Relaxed structures from a DFT study of Cu(cyclo[CCHCHCHCH])(P(CH3)3) adsorbed on Al-terminated θ-CuAl2(001)

They can include metastable forms and reference structures, such as a clean host or a free molecule. Learned potentials proposed many of the starting structures, and made any amorphous part.

A slab (Al80C8Cu31H13P), relaxed in rev-vdW-DF2 with the first 60 atoms held:
133
Lattice="13.5152 0 0 0 13.5152 0 0 0 25" pbc="T T F"
Al 2.275 0.068 6
Al 5.474 0.428 6
Al 13.447 2.275 6
Al 3.131 2.635 6
Al 7.681 2.771 6
Al 10.88 3.131 6
Al 5.338 4.978 6
Al 8.537 5.338 6
Al 13.087 5.474 6
Al 2.771 5.834 6
Al 10.744 7.681 6
Al 0.428 8.041 6
Al 4.978 8.177 6
Al 8.177 8.537 6
Al 2.635 10.384 6
Al 5.834 10.744 6
Al 10.384 10.88 6
Al 0.068 11.24 6
Al 8.041 13.087 6
Al 11.24 13.447 6
Cu 0 0 7.218
Cu 9.461 1.352 7.218
Cu 5.406 2.703 7.218
Cu 1.352 4.055 7.218
Cu 10.812 5.406 7.218
Cu 6.758 6.758 7.218
Cu 2.703 8.109 7.218
Cu 12.164 9.461 7.218
Cu 8.109 10.812 7.218
Cu 4.055 12.164 7.218
Al 3.987 0.924 8.435
Al 7.186 1.284 8.435
Al 11.736 1.419 8.435
Al 1.419 1.779 8.435
Al 9.393 3.627 8.435
Al 12.591 3.987 8.435
Al 3.627 4.122 8.435
Al 6.826 4.482 8.435
Al 1.284 6.33 8.435
Al 4.482 6.69 8.435
Al 9.033 6.826 8.435
Al 12.232 7.186 8.435
Al 6.69 9.033 8.435
Al 9.889 9.393 8.435
Al 0.924 9.529 8.435
Al 4.122 9.889 8.435
Al 12.096 11.736 8.435
Al 1.779 12.096 8.435
Al 6.33 12.232 8.435
Al 9.529 12.591 8.435
Cu 0 0 9.653
Cu 9.461 1.352 9.653
Cu 5.406 2.703 9.653
Cu 1.352 4.055 9.653
Cu 10.812 5.406 9.653
Cu 6.758 6.758 9.653
Cu 2.703 8.109 9.653
Cu 12.164 9.461 9.653
Cu 8.109 10.812 9.653
Cu 4.055 12.164 9.653
Al 2.288 0.07 10.819
Al 5.509 0.402 10.803
Al 13.426 2.278 10.819
Al 3.126 2.602 10.796
Al 7.683 2.765 10.836
Al 10.888 3.122 10.82
Al 5.327 4.981 10.82
Al 8.514 5.312 10.807
Al 13.098 5.489 10.824
Al 2.782 5.801 10.808
Al 10.729 7.682 10.807
Al 0.408 8.034 10.819
Al 8.212 8.517 10.766
Al 2.626 10.401 10.79
Al 10.395 10.904 10.822
Al 0.081 11.227 10.837
Al 8.03 13.091 10.801
Al 11.232 13.436 10.817
Al 5.008 8.22 10.854
Al 5.833 10.761 10.895
Cu 2.711 8.097 12.022
Cu 9.457 1.361 12.123
Cu 5.428 2.682 12.114
Cu 1.339 4.034 12.11
Cu 10.801 5.402 12.116
Cu 6.712 6.772 12.138
Cu 12.168 9.471 12.139
Cu 8.127 10.819 12.112
Cu 4.077 12.149 12.119
Cu 0.011 13.509 12.131
Al 3.976 0.917 13.08
Al 7.153 1.131 13.063
Al 11.745 1.449 13.095
Al 1.489 1.756 13.082
Al 9.328 3.651 13.089
Al 12.566 3.939 13.094
Al 3.61 4.038 13.12
Al 6.844 4.477 13.107
Al 1.201 6.264 13.133
Al 4.409 6.55 13.117
Al 9.025 6.845 13.077
Al 12.235 7.182 13.097
Al 6.812 9.035 13.086
Al 9.878 9.33 13.079
Al 12.026 11.77 13.1
Al 1.781 12.042 13.082
Al 9.535 12.608 13.111
Al 0.911 9.527 13.185
Al 3.958 9.895 13.197
Al 6.362 12.149 13.266
Cu 2.59 7.955 14.347
C 5.35 9.939 14.643
H 6.179 7.915 15.187
C 5.739 11.236 15.187
H 5.03 12.072 15.24
C 6.258 9.004 15.261
C 6.792 11.042 16.14
C 7.126 9.697 16.163
P 2.578 7.991 16.542
H 7.921 9.236 16.747
H 7.257 11.83 16.731
H 0.567 6.683 16.913
H 0.221 8.426 16.909
H 3.381 5.745 16.996
H 2.442 10.373 16.97
H 4.693 6.945 17.101
H 4.121 9.785 17.078
C 0.926 7.661 17.262
C 3.079 9.558 17.344
C 3.644 6.747 17.363
H 0.962 7.672 18.362
H 2.982 9.488 18.438
H 3.529 6.784 18.457

A slab (Al80C8Cu31H13P), relaxed in rev-vdW-DF2 with the first 60 atoms held:
133
Lattice="13.5152 0 0 0 13.5152 0 0 0 25" pbc="T T F"
Al 2.275 0.068 6
Al 5.474 0.428 6
Al 13.447 2.275 6
Al 3.131 2.635 6
Al 7.681 2.771 6
Al 10.88 3.131 6
Al 5.338 4.978 6
Al 8.537 5.338 6
Al 13.087 5.474 6
Al 2.771 5.834 6
Al 10.744 7.681 6
Al 0.428 8.041 6
Al 4.978 8.177 6
Al 8.177 8.537 6
Al 2.635 10.384 6
Al 5.834 10.744 6
Al 10.384 10.88 6
Al 0.068 11.24 6
Al 8.041 13.087 6
Al 11.24 13.447 6
Cu 0 0 7.218
Cu 9.461 1.352 7.218
Cu 5.406 2.703 7.218
Cu 1.352 4.055 7.218
Cu 10.812 5.406 7.218
Cu 6.758 6.758 7.218
Cu 2.703 8.109 7.218
Cu 12.164 9.461 7.218
Cu 8.109 10.812 7.218
Cu 4.055 12.164 7.218
Al 3.987 0.924 8.435
Al 7.186 1.284 8.435
Al 11.736 1.419 8.435
Al 1.419 1.779 8.435
Al 9.393 3.627 8.435
Al 12.591 3.987 8.435
Al 3.627 4.122 8.435
Al 6.826 4.482 8.435
Al 1.284 6.33 8.435
Al 4.482 6.69 8.435
Al 9.033 6.826 8.435
Al 12.232 7.186 8.435
Al 6.69 9.033 8.435
Al 9.889 9.393 8.435
Al 0.924 9.529 8.435
Al 4.122 9.889 8.435
Al 12.096 11.736 8.435
Al 1.779 12.096 8.435
Al 6.33 12.232 8.435
Al 9.529 12.591 8.435
Cu 0 0 9.653
Cu 9.461 1.352 9.653
Cu 5.406 2.703 9.653
Cu 1.352 4.055 9.653
Cu 10.812 5.406 9.653
Cu 6.758 6.758 9.653
Cu 2.703 8.109 9.653
Cu 12.164 9.461 9.653
Cu 8.109 10.812 9.653
Cu 4.055 12.164 9.653
Al 2.283 0.089 10.8
Al 5.485 0.425 10.823
Al 3.137 2.613 10.8
Al 7.692 2.781 10.822
Al 10.906 3.124 10.806
Al 5.318 4.963 10.805
Al 8.516 5.32 10.811
Al 13.086 5.518 10.765
Al 2.789 5.811 10.818
Al 10.721 7.706 10.805
Al 0.431 8.042 10.819
Al 8.181 8.535 10.816
Al 2.626 10.375 10.813
Al 5.819 10.712 10.809
Al 10.396 10.918 10.803
Al 0.096 11.229 10.807
Al 8.034 13.1 10.818
Al 11.247 13.456 10.834
Al 13.425 2.25 10.878
Al 4.962 8.163 10.85
Cu 1.342 4.009 12.029
Cu 5.399 2.697 12.132
Cu 10.77 5.458 12.094
Cu 6.73 6.753 12.134
Cu 12.172 9.476 12.125
Cu 8.108 10.815 12.119
Cu 4.061 12.156 12.121
Cu 0.016 13.501 12.096
Cu 9.517 1.367 12.159
Cu 2.687 8.041 12.168
Al 3.865 0.954 13.032
Al 12.52 4.053 13.006
Al 7.197 1.246 13.092
Al 9.365 3.661 13.081
Al 6.86 4.462 13.091
Al 1.214 6.224 13.13
Al 4.432 6.462 13.051
Al 9.015 6.893 13.085
Al 12.281 7.192 13.065
Al 6.626 9.057 13.084
Al 9.882 9.372 13.081
Al 0.95 9.571 13.093
Al 4.129 9.865 13.103
Al 12.08 11.754 13.095
Al 1.782 12.06 13.084
Al 6.35 12.283 13.074
Al 9.583 12.571 13.081
Al 11.793 1.343 13.249
Al 1.345 1.72 13.28
Al 3.527 3.947 13.27
Cu 1.113 3.891 14.486
C 0.386 2.026 15.138
C 12.449 1.723 15.28
H 11.726 2.535 15.432
C 1.032 0.96 15.803
H 2.116 0.828 15.856
H 1.577 7.396 15.985
C 12.33 0.511 16.061
H 3.149 6.588 16.208
C 0.086 0.037 16.34
H 11.389 0.064 16.38
P 1.308 5.009 16.404
H 12.592 5.953 16.51
C 2.116 6.646 16.583
H 0.329 12.63 16.869
H 12.654 4.323 17.235
C 13.178 5.287 17.161
H 3.23 3.876 17.358
H 2.125 6.961 17.638
H 1.711 3.014 17.717
C 2.182 4.006 17.664
H 13.268 5.736 18.162
H 2.147 4.491 18.651

A slab (Al80C8Cu31H13P), relaxed in rev-vdW-DF2 with the first 60 atoms held:
133
Lattice="13.5152 0 0 0 13.5152 0 0 0 25" pbc="T T F"
Al 2.275 0.068 6
Al 5.474 0.428 6
Al 13.447 2.275 6
Al 3.131 2.635 6
Al 7.681 2.771 6
Al 10.88 3.131 6
Al 5.338 4.978 6
Al 8.537 5.338 6
Al 13.087 5.474 6
Al 2.771 5.834 6
Al 10.744 7.681 6
Al 0.428 8.041 6
Al 4.978 8.177 6
Al 8.177 8.537 6
Al 2.635 10.384 6
Al 5.834 10.744 6
Al 10.384 10.88 6
Al 0.068 11.24 6
Al 8.041 13.087 6
Al 11.24 13.447 6
Cu 0 0 7.218
Cu 9.461 1.352 7.218
Cu 5.406 2.703 7.218
Cu 1.352 4.055 7.218
Cu 10.812 5.406 7.218
Cu 6.758 6.758 7.218
Cu 2.703 8.109 7.218
Cu 12.164 9.461 7.218
Cu 8.109 10.812 7.218
Cu 4.055 12.164 7.218
Al 3.987 0.924 8.435
Al 7.186 1.284 8.435
Al 11.736 1.419 8.435
Al 1.419 1.779 8.435
Al 9.393 3.627 8.435
Al 12.591 3.987 8.435
Al 3.627 4.122 8.435
Al 6.826 4.482 8.435
Al 1.284 6.33 8.435
Al 4.482 6.69 8.435
Al 9.033 6.826 8.435
Al 12.232 7.186 8.435
Al 6.69 9.033 8.435
Al 9.889 9.393 8.435
Al 0.924 9.529 8.435
Al 4.122 9.889 8.435
Al 12.096 11.736 8.435
Al 1.779 12.096 8.435
Al 6.33 12.232 8.435
Al 9.529 12.591 8.435
Cu 0 0 9.653
Cu 9.461 1.352 9.653
Cu 5.406 2.703 9.653
Cu 1.352 4.055 9.653
Cu 10.812 5.406 9.653
Cu 6.758 6.758 9.653
Cu 2.703 8.109 9.653
Cu 12.164 9.461 9.653
Cu 8.109 10.812 9.653
Cu 4.055 12.164 9.653
Al 2.287 0.089 10.801
Al 5.495 0.42 10.813
Al 13.426 2.279 10.821
Al 3.131 2.62 10.821
Al 7.684 2.765 10.825
Al 10.899 3.131 10.815
Al 5.325 4.98 10.82
Al 8.526 5.289 10.767
Al 13.088 5.488 10.822
Al 2.799 5.824 10.798
Al 0.448 8.013 10.809
Al 4.993 8.203 10.799
Al 2.637 10.381 10.839
Al 5.839 10.717 10.807
Al 10.38 10.897 10.791
Al 0.093 11.248 10.815
Al 8.027 13.083 10.821
Al 11.244 13.425 10.83
Al 10.692 7.682 10.851
Al 8.167 8.552 10.893
Cu 12.17 9.445 12.022
Cu 9.459 1.341 12.13
Cu 5.402 2.703 12.133
Cu 1.353 4.038 12.116
Cu 10.821 5.441 12.138
Cu 6.746 6.752 12.109
Cu 2.725 8.114 12.111
Cu 8.115 10.793 12.122
Cu 4.065 12.15 12.114
Cu 13.507 13.512 12.129
Al 3.953 0.914 13.088
Al 7.164 1.223 13.099
Al 11.746 1.472 13.099
Al 1.469 1.754 13.085
Al 9.369 3.635 13.083
Al 12.585 3.96 13.103
Al 3.643 4.199 13.079
Al 6.877 4.46 13.084
Al 1.349 6.3 13.118
Al 4.483 6.687 13.105
Al 8.959 6.736 13.077
Al 12.377 7.161 13.118
Al 1.024 9.572 13.128
Al 4.272 9.845 13.069
Al 1.787 12.098 13.093
Al 6.34 12.248 13.088
Al 9.591 12.563 13.075
Al 9.984 9.524 13.194
Al 12.123 11.739 13.194
Al 6.738 8.956 13.265
Cu 12.351 9.454 14.348
C 9.115 8.43 14.639
H 10.228 6.548 15.181
C 7.845 8.904 15.184
H 7.609 9.973 15.241
C 9.314 7.144 15.26
C 7.366 7.946 16.137
C 8.238 6.869 16.161
P 12.365 9.438 16.544
H 8.127 5.957 16.745
H 6.458 8.051 16.73
H 0.233 7.48 16.926
H 1.082 10.324 16.895
H 13.369 11.608 16.947
H 10.503 10.909 17.039
H 12.015 7.093 17.051
H 10.018 9.196 17.113
C 12.784 7.831 17.319
C 0.082 10.582 17.27
C 10.808 9.91 17.383
H 12.839 7.919 18.415
H 0.073 10.531 18.37
H 10.94 9.921 18.475

A slab (Al80C8Cu31H13P), relaxed in rev-vdW-DF2 with the first 60 atoms held:
133
Lattice="13.5152 0 0 0 13.5152 0 0 0 25" pbc="T T F"
Al 2.275 0.068 6
Al 5.474 0.428 6
Al 13.447 2.275 6
Al 3.131 2.635 6
Al 7.681 2.771 6
Al 10.88 3.131 6
Al 5.338 4.978 6
Al 8.537 5.338 6
Al 13.087 5.474 6
Al 2.771 5.834 6
Al 10.744 7.681 6
Al 0.428 8.041 6
Al 4.978 8.177 6
Al 8.177 8.537 6
Al 2.635 10.384 6
Al 5.834 10.744 6
Al 10.384 10.88 6
Al 0.068 11.24 6
Al 8.041 13.087 6
Al 11.24 13.447 6
Cu 0 0 7.218
Cu 9.461 1.352 7.218
Cu 5.406 2.703 7.218
Cu 1.352 4.055 7.218
Cu 10.812 5.406 7.218
Cu 6.758 6.758 7.218
Cu 2.703 8.109 7.218
Cu 12.164 9.461 7.218
Cu 8.109 10.812 7.218
Cu 4.055 12.164 7.218
Al 3.987 0.924 8.435
Al 7.186 1.284 8.435
Al 11.736 1.419 8.435
Al 1.419 1.779 8.435
Al 9.393 3.627 8.435
Al 12.591 3.987 8.435
Al 3.627 4.122 8.435
Al 6.826 4.482 8.435
Al 1.284 6.33 8.435
Al 4.482 6.69 8.435
Al 9.033 6.826 8.435
Al 12.232 7.186 8.435
Al 6.69 9.033 8.435
Al 9.889 9.393 8.435
Al 0.924 9.529 8.435
Al 4.122 9.889 8.435
Al 12.096 11.736 8.435
Al 1.779 12.096 8.435
Al 6.33 12.232 8.435
Al 9.529 12.591 8.435
Cu 0 0 9.653
Cu 9.461 1.352 9.653
Cu 5.406 2.703 9.653
Cu 1.352 4.055 9.653
Cu 10.812 5.406 9.653
Cu 6.758 6.758 9.653
Cu 2.703 8.109 9.653
Cu 12.164 9.461 9.653
Cu 8.109 10.812 9.653
Cu 4.055 12.164 9.653
Al 2.277 0.055 10.829
Al 5.491 0.413 10.808
Al 13.428 2.274 10.813
Al 3.136 2.594 10.802
Al 7.698 2.807 10.814
Al 10.898 3.143 10.821
Al 5.339 4.981 10.819
Al 8.535 5.349 10.827
Al 13.092 5.504 10.798
Al 2.807 5.803 10.767
Al 10.727 7.691 10.825
Al 4.972 8.2 10.821
Al 8.171 8.535 10.84
Al 2.621 10.398 10.799
Al 5.811 10.731 10.803
Al 10.383 10.905 10.803
Al 0.088 11.227 10.808
Al 8.031 13.092 10.815
Al 11.233 13.435 10.816
Al 0.391 8.037 10.874
Cu 2.66 8.121 12.029
Cu 9.471 1.367 12.127
Cu 5.423 2.7 12.12
Cu 1.366 3.995 12.091
Cu 12.152 9.478 12.092
Cu 8.096 10.812 12.133
Cu 4.049 12.141 12.126
Cu 0.003 13.506 12.129
Cu 10.84 5.459 12.158
Cu 6.695 6.788 12.172
Al 1.285 6.231 13.004
Al 1.746 11.962 13.042
Al 3.977 0.92 13.091
Al 7.181 1.224 13.07
Al 11.764 1.483 13.081
Al 1.489 1.739 13.079
Al 9.363 3.665 13.084
Al 12.604 3.978 13.087
Al 3.651 4.144 13.072
Al 6.875 4.483 13.09
Al 4.356 6.678 13.13
Al 9.017 6.899 13.091
Al 6.499 9.127 13.055
Al 9.887 9.38 13.098
Al 12.054 11.743 13.088
Al 6.322 12.259 13.095
Al 9.573 12.585 13.086
Al 12.187 7.285 13.247
Al 0.821 9.5 13.277
Al 3.931 9.906 13.265
Cu 2.423 8.013 14.483
C 0.493 8.55 15.134
C 12.891 7.575 15.278
H 13.103 6.508 15.43
C 0.032 9.709 15.798
H 0.579 10.654 15.848
H 5.46 6.238 16.017
C 11.853 8.211 16.06
H 5.823 7.975 16.177
C 12.241 9.511 16.337
P 3.439 7.545 16.409
H 10.929 7.729 16.379
H 2.773 5.222 16.613
C 5.222 7.149 16.586
H 11.652 10.261 16.865
C 2.628 6.121 17.229
H 1.55 6.323 17.303
H 3.775 9.787 17.274
H 5.482 6.995 17.645
C 3.221 8.902 17.62
H 2.154 9.161 17.674
H 3.042 5.949 18.234
H 3.586 8.608 18.616
